Relaxed structures from a DFT study of SOCl2 adsorbed on bare Rh(111)

They can include metastable forms and reference structures, such as a clean host or a free molecule. Learned potentials proposed many of the starting structures, and made any amorphous part.

A slab (Cl2ORh64S), relaxed in r2SCAN+rVV10 with the first 32 atoms held:
68
Lattice="10.7142 0 0 -5.3571 9.2788 0 0 0 27" pbc="T T F"
Rh 0 1.546 5
Rh 2.679 1.546 5
Rh 5.357 1.546 5
Rh 8.036 1.546 5
Rh -1.339 3.866 5
Rh 1.339 3.866 5
Rh 4.018 3.866 5
Rh 6.696 3.866 5
Rh -2.679 6.186 5
Rh 0 6.186 5
Rh 2.679 6.186 5
Rh 5.357 6.186 5
Rh -4.018 8.506 5
Rh -1.339 8.506 5
Rh 1.339 8.506 5
Rh 4.018 8.506 5
Rh 1.339 0.773 7.187
Rh 4.018 0.773 7.187
Rh 6.696 0.773 7.187
Rh 9.375 0.773 7.187
Rh 0 3.093 7.187
Rh 2.679 3.093 7.187
Rh 5.357 3.093 7.187
Rh 8.036 3.093 7.187
Rh -1.339 5.413 7.187
Rh 1.339 5.413 7.187
Rh 4.018 5.413 7.187
Rh 6.696 5.413 7.187
Rh -2.679 7.732 7.187
Rh 0 7.732 7.187
Rh 2.679 7.732 7.187
Rh 5.357 7.732 7.187
Rh -0.002 0.008 9.333
Rh 2.676 0.005 9.335
Rh 5.354 0.002 9.333
Rh 8.029 0 9.333
Rh -1.34 2.323 9.332
Rh 4.009 2.326 9.337
Rh 6.691 2.321 9.332
Rh -2.679 4.641 9.328
Rh -0.008 4.637 9.337
Rh 2.666 4.64 9.342
Rh 5.348 4.641 9.334
Rh -4.017 6.963 9.329
Rh 4.008 6.958 9.329
Rh 1.335 2.332 9.35
Rh -1.327 6.951 9.363
Rh 1.329 6.953 9.352
Rh -0.016 1.534 11.49
Rh 2.678 1.538 11.49
Rh 8.024 1.547 11.487
Rh 5.351 1.551 11.488
Rh -1.389 3.857 11.479
Rh 4.037 3.868 11.494
Rh 6.691 3.868 11.483
Rh -2.707 6.194 11.485
Rh -0.032 6.226 11.546
Rh 2.711 6.216 11.484
Rh 5.355 6.193 11.483
Rh -4.029 8.511 11.485
Rh -1.353 8.525 11.487
Rh 1.337 8.528 11.486
Rh 4.013 8.51 11.483
Rh 1.348 3.858 11.614
S 0.987 4.5 13.596
O 0.185 5.753 13.713
Cl 2.716 4.946 14.804
Cl -0.036 3.173 14.936

A slab (Cl2ORh64S), relaxed in r2SCAN+rVV10 with the first 32 atoms held:
68
Lattice="10.7142 0 0 -5.3571 9.2788 0 0 0 27" pbc="T T F"
Rh 0 1.546 5
Rh 2.679 1.546 5
Rh 5.357 1.546 5
Rh 8.036 1.546 5
Rh -1.339 3.866 5
Rh 1.339 3.866 5
Rh 4.018 3.866 5
Rh 6.696 3.866 5
Rh -2.679 6.186 5
Rh 0 6.186 5
Rh 2.679 6.186 5
Rh 5.357 6.186 5
Rh -4.018 8.506 5
Rh -1.339 8.506 5
Rh 1.339 8.506 5
Rh 4.018 8.506 5
Rh 1.339 0.773 7.187
Rh 4.018 0.773 7.187
Rh 6.696 0.773 7.187
Rh 9.375 0.773 7.187
Rh 0 3.093 7.187
Rh 2.679 3.093 7.187
Rh 5.357 3.093 7.187
Rh 8.036 3.093 7.187
Rh -1.339 5.413 7.187
Rh 1.339 5.413 7.187
Rh 4.018 5.413 7.187
Rh 6.696 5.413 7.187
Rh -2.679 7.732 7.187
Rh 0 7.732 7.187
Rh 2.679 7.732 7.187
Rh 5.357 7.732 7.187
Rh 5.357 0.002 9.331
Rh -1.335 2.32 9.345
Rh 4.018 2.333 9.341
Rh 6.707 2.326 9.329
Rh 0.001 4.633 9.345
Rh 2.679 4.644 9.321
Rh 5.359 4.646 9.347
Rh 8.032 4.641 9.338
Rh 1.349 6.959 9.342
Rh 6.692 6.962 9.344
Rh -2.691 9.274 9.336
Rh 2.686 9.272 9.349
Rh 5.353 9.275 9.32
Rh 1.326 2.328 9.361
Rh -1.351 6.942 9.35
Rh 4.013 6.962 9.368
Rh 2.709 1.525 11.458
Rh 5.357 1.54 11.481
Rh -0.02 1.558 11.529
Rh 7.995 1.574 11.479
Rh 3.98 3.834 11.536
Rh -1.341 3.859 11.486
Rh 1.312 3.866 11.528
Rh -2.626 6.213 11.548
Rh -0.019 6.213 11.472
Rh 2.652 6.202 11.53
Rh -4.01 8.523 11.521
Rh -1.327 8.516 11.477
Rh 1.323 8.521 11.486
Rh 3.994 8.512 11.531
Rh 6.681 3.846 11.591
Rh 5.349 6.164 11.567
S 6.308 5.192 13.336
Cl 2.623 4.649 13.401
Cl 5.357 9.269 13.39
O -3.059 5.981 13.56

A slab (Cl2ORh64S), relaxed in rev-vdW-DF2 with the first 32 atoms held:
68
Lattice="10.7806 0 0 -5.3903 9.3363 0 0 0 27.1674" pbc="T T F"
Rh 0 1.556 5.031
Rh 2.696 1.556 5.031
Rh 5.39 1.556 5.031
Rh 8.086 1.556 5.031
Rh -1.347 3.89 5.031
Rh 1.347 3.89 5.031
Rh 4.043 3.89 5.031
Rh 6.737 3.89 5.031
Rh -2.696 6.224 5.031
Rh 0 6.224 5.031
Rh 2.696 6.224 5.031
Rh 5.39 6.224 5.031
Rh -4.043 8.559 5.031
Rh -1.347 8.559 5.031
Rh 1.347 8.559 5.031
Rh 4.043 8.559 5.031
Rh 1.347 0.778 7.232
Rh 4.043 0.778 7.232
Rh 6.737 0.778 7.232
Rh 9.433 0.778 7.232
Rh 0 3.112 7.232
Rh 2.696 3.112 7.232
Rh 5.39 3.112 7.232
Rh 8.086 3.112 7.232
Rh -1.347 5.447 7.232
Rh 1.347 5.447 7.232
Rh 4.043 5.447 7.232
Rh 6.738 5.447 7.232
Rh -2.696 7.78 7.232
Rh 0 7.78 7.232
Rh 2.696 7.78 7.232
Rh 5.39 7.78 7.232
Rh -0.004 0.013 9.405
Rh 2.687 0.005 9.386
Rh 5.388 0.004 9.384
Rh 8.08 0.008 9.406
Rh -1.348 2.34 9.382
Rh 1.334 2.338 9.412
Rh 6.744 2.34 9.414
Rh 4.031 2.351 9.404
Rh -0.009 4.67 9.414
Rh 2.685 4.669 9.405
Rh 5.385 4.67 9.379
Rh 8.088 4.661 9.412
Rh -1.339 6.991 9.412
Rh 1.342 7 9.39
Rh 4.04 7.001 9.409
Rh 6.724 7.004 9.404
Rh 5.378 1.524 11.541
Rh -2.698 6.256 11.543
Rh 4.031 8.54 11.545
Rh -1.367 8.578 11.549
Rh 1.334 8.577 11.547
Rh 2.697 1.545 11.556
Rh 8.073 1.538 11.599
Rh 0.016 1.552 11.61
Rh -1.363 3.9 11.586
Rh 1.382 3.886 11.64
Rh 4.068 3.853 11.604
Rh 6.729 3.896 11.592
Rh 2.687 6.238 11.643
Rh 5.384 6.249 11.596
Rh -0.06 6.271 11.622
Rh -4.043 8.568 11.554
S 1.728 5.24 13.419
Cl -1.345 2.334 13.466
Cl 5.447 4.697 13.479
O 0.344 5.997 13.643

A slab (Cl2ORh64S), relaxed in vdW-DF2 with the first 32 atoms held:
68
Lattice="11.1738 0 0 -5.5869 9.6768 0 0 0 28.1583" pbc="T T F"
Rh 0 1.612 5.215
Rh 2.794 1.612 5.215
Rh 5.587 1.612 5.215
Rh 8.381 1.612 5.215
Rh -1.396 4.032 5.215
Rh 1.396 4.032 5.215
Rh 4.19 4.032 5.215
Rh 6.983 4.032 5.215
Rh -2.794 6.451 5.215
Rh 0 6.451 5.215
Rh 2.794 6.451 5.215
Rh 5.587 6.451 5.215
Rh -4.19 8.871 5.215
Rh -1.396 8.871 5.215
Rh 1.396 8.871 5.215
Rh 4.19 8.871 5.215
Rh 1.396 0.806 7.495
Rh 4.19 0.806 7.495
Rh 6.983 0.806 7.495
Rh 9.777 0.806 7.495
Rh 0 3.226 7.495
Rh 2.794 3.226 7.495
Rh 5.587 3.226 7.495
Rh 8.381 3.226 7.495
Rh -1.396 5.645 7.495
Rh 1.396 5.645 7.495
Rh 4.19 5.645 7.495
Rh 6.983 5.645 7.495
Rh -2.794 8.064 7.495
Rh 0 8.064 7.495
Rh 2.794 8.064 7.495
Rh 5.587 8.064 7.495
Rh 2.792 0 9.721
Rh 8.378 0.003 9.728
Rh 11.165 0.006 9.722
Rh -1.395 2.423 9.739
Rh -2.783 4.838 9.733
Rh -0.004 4.826 9.729
Rh 2.781 4.837 9.741
Rh 5.584 4.838 9.732
Rh 0 9.675 9.716
Rh 1.37 2.415 9.761
Rh 4.187 2.45 9.758
Rh 7.01 2.412 9.763
Rh -1.376 7.241 9.751
Rh 1.397 7.23 9.782
Rh 6.97 7.242 9.757
Rh 4.177 7.271 9.763
Rh 0.05 1.592 11.987
Rh 2.803 1.597 11.977
Rh 5.572 1.613 11.974
Rh 8.322 1.645 12.031
Rh 4.183 3.979 12.013
Rh 7.017 4.03 11.974
Rh -2.811 6.468 11.97
Rh 2.762 6.484 11.997
Rh 5.644 6.467 12.008
Rh -4.153 8.867 11.962
Rh -1.41 8.908 11.967
Rh 1.357 8.898 11.964
Rh 4.193 8.855 11.987
Rh 1.387 4.015 12.098
Rh -1.411 4.069 12.09
Rh -0.025 6.554 12.062
S -0.019 4.362 13.915
Cl 4.191 5.658 13.945
Cl 9.716 0.754 13.96
O 0.01 5.965 14.11

A slab (Cl2ORh64S), relaxed in rev-vdW-DF2 with the first 32 atoms held:
68
Lattice="10.7806 0 0 -5.3903 9.3363 0 0 0 27.1674" pbc="T T F"
Rh 0 1.556 5.031
Rh 2.696 1.556 5.031
Rh 5.39 1.556 5.031
Rh 8.086 1.556 5.031
Rh -1.347 3.89 5.031
Rh 1.347 3.89 5.031
Rh 4.043 3.89 5.031
Rh 6.737 3.89 5.031
Rh -2.696 6.224 5.031
Rh 0 6.224 5.031
Rh 2.696 6.224 5.031
Rh 5.39 6.224 5.031
Rh -4.043 8.559 5.031
Rh -1.347 8.559 5.031
Rh 1.347 8.559 5.031
Rh 4.043 8.559 5.031
Rh 1.347 0.778 7.232
Rh 4.043 0.778 7.232
Rh 6.737 0.778 7.232
Rh 9.433 0.778 7.232
Rh 0 3.112 7.232
Rh 2.696 3.112 7.232
Rh 5.39 3.112 7.232
Rh 8.086 3.112 7.232
Rh -1.347 5.447 7.232
Rh 1.347 5.447 7.232
Rh 4.043 5.447 7.232
Rh 6.738 5.447 7.232
Rh -2.696 7.78 7.232
Rh 0 7.78 7.232
Rh 2.696 7.78 7.232
Rh 5.39 7.78 7.232
Rh 8.077 0.012 9.417
Rh 1.343 2.337 9.39
Rh 4.042 2.331 9.388
Rh 6.734 2.338 9.393
Rh 9.425 2.342 9.39
Rh -2.691 4.678 9.408
Rh -0.021 4.67 9.423
Rh 2.693 4.689 9.415
Rh 5.407 4.664 9.417
Rh -4.035 7.005 9.396
Rh -1.352 7.003 9.388
Rh 1.336 7.003 9.399
Rh 4.039 7.003 9.392
Rh -2.691 9.327 9.396
Rh 0.009 9.317 9.425
Rh 5.381 9.325 9.415
Rh 0.037 1.552 11.551
Rh 2.69 1.573 11.56
Rh 5.345 1.567 11.561
Rh 8.082 1.55 11.573
Rh -1.309 3.869 11.585
Rh 1.362 3.878 11.56
Rh 4.031 3.884 11.556
Rh 6.689 3.912 11.604
Rh -2.746 6.231 11.635
Rh 0.029 6.193 11.63
Rh 2.704 6.185 11.598
Rh 5.398 6.218 11.561
Rh -4.074 8.584 11.552
Rh 1.338 8.595 11.581
Rh 4.081 8.573 11.586
Rh -1.367 8.627 11.652
S -1.345 7.006 13.165
Cl 8.061 3.087 13.429
Cl 2.722 7.793 13.431
O -1.335 6.99 14.64

A slab (Cl2ORh64S), relaxed in vdW-DF2 with the first 32 atoms held:
68
Lattice="11.1738 0 0 -5.5869 9.6768 0 0 0 28.1583" pbc="T T F"
Rh 0 1.612 5.215
Rh 2.794 1.612 5.215
Rh 5.587 1.612 5.215
Rh 8.381 1.612 5.215
Rh -1.396 4.032 5.215
Rh 1.396 4.032 5.215
Rh 4.19 4.032 5.215
Rh 6.983 4.032 5.215
Rh -2.794 6.451 5.215
Rh 0 6.451 5.215
Rh 2.794 6.451 5.215
Rh 5.587 6.451 5.215
Rh -4.19 8.871 5.215
Rh -1.396 8.871 5.215
Rh 1.396 8.871 5.215
Rh 4.19 8.871 5.215
Rh 1.396 0.806 7.495
Rh 4.19 0.806 7.495
Rh 6.983 0.806 7.495
Rh 9.777 0.806 7.495
Rh 0 3.226 7.495
Rh 2.794 3.226 7.495
Rh 5.587 3.226 7.495
Rh 8.381 3.226 7.495
Rh -1.396 5.645 7.495
Rh 1.396 5.645 7.495
Rh 4.19 5.645 7.495
Rh 6.983 5.645 7.495
Rh -2.794 8.064 7.495
Rh 0 8.064 7.495
Rh 2.794 8.064 7.495
Rh 5.587 8.064 7.495
Rh 1.393 2.422 9.725
Rh 4.189 2.415 9.723
Rh 6.979 2.424 9.731
Rh 9.768 2.429 9.725
Rh -2.789 4.851 9.748
Rh -4.18 7.26 9.732
Rh -1.402 7.259 9.728
Rh 1.382 7.258 9.739
Rh 4.185 7.258 9.73
Rh -2.786 9.665 9.734
Rh 8.371 0.017 9.762
Rh -0.028 4.841 9.77
Rh 5.611 4.831 9.764
Rh 2.79 4.868 9.761
Rh 0.012 9.652 9.773
Rh 5.572 9.662 9.759
Rh 0.045 1.611 11.966
Rh 2.789 1.631 11.98
Rh 5.533 1.625 11.979
Rh 8.377 1.602 11.989
Rh -1.346 4.005 11.998
Rh 1.413 4.015 11.983
Rh 4.175 4.023 11.977
Rh 6.92 4.061 12.033
Rh 2.804 6.4 12.021
Rh 5.598 6.446 11.979
Rh -4.225 8.899 11.967
Rh 1.385 8.918 11.997
Rh 4.241 8.891 12.008
Rh 0.037 6.412 12.07
Rh -2.854 6.458 12.069
Rh -1.421 8.954 12.097
S -1.398 7.261 13.624
Cl 8.343 3.188 13.949
Cl 2.829 8.087 13.952
O -1.398 7.242 15.117
